Relaxed point defects in AuSn (P63/mmc)

Each is one defect in a periodic cell, named by the atoms that it adds and removes. Nearby atoms may have rearranged, and its site needn't be the most stable one. Unless it was free, the lattice is the bulk crystal's, which may come from another functional.

One Sn vacancy (Au24Sn23), relaxed in r2SCAN:
47
Lattice="8.71 0 -5.6023 -4.355 7.5431 -5.6023 4.355 7.5431 5.6023" pbc="T T T"
Au 4.396 7.439 -8.395
Sn 2.312 9.084 -7.351
Sn 4.356 5 -6.971
Sn 6.505 8.808 -6.977
Au 0.03 7.537 -5.613
Au 4.278 7.595 -5.62
Au 8.65 7.579 -5.575
Au 6.42 11.427 -5.634
Au 8.704 0.234 -5.538
Au 6.528 3.769 -5.459
Sn 2.168 6.278 -4.26
Sn 0.011 10.053 -4.269
Sn 4.306 10.087 -4.255
Sn 6.522 13.884 -4.251
Sn 6.522 6.205 -4.167
Sn -2.182 6.309 -4.202
Sn 8.686 10.035 -4.163
Sn 4.437 2.613 -4.103
Au 8.488 2.631 -3.804
Au 4.379 0.073 -2.777
Au 2.187 3.822 -2.773
Au 0.011 7.518 -2.797
Au 4.372 7.52 -2.819
Au -2.04 11.262 -2.8
Au 2.157 11.339 -2.837
Au 6.52 11.304 -2.828
Au 10.866 11.297 -2.785
Au 8.72 7.421 -2.741
Sn 8.496 4.707 -1.832
Sn 2.171 1.286 -1.362
Sn -0.071 5.016 -1.356
Sn 4.354 5.007 -1.394
Sn 2.156 8.828 -1.423
Sn 6.518 8.774 -1.381
Sn 10.863 8.828 -1.366
Sn -0.022 12.634 -1.355
Sn 4.378 12.597 -1.439
Au 6.503 3.801 -0.132
Au 4.273 7.533 0.001
Au 8.676 7.634 0.031
Au 6.524 11.247 0.003
Au 2.154 11.36 -0.013
Au 1.992 3.721 0.054
Sn 2.158 6.251 1.373
Sn 6.533 6.306 1.388
Sn 4.34 10.058 1.408
Au 4.357 7.529 2.832
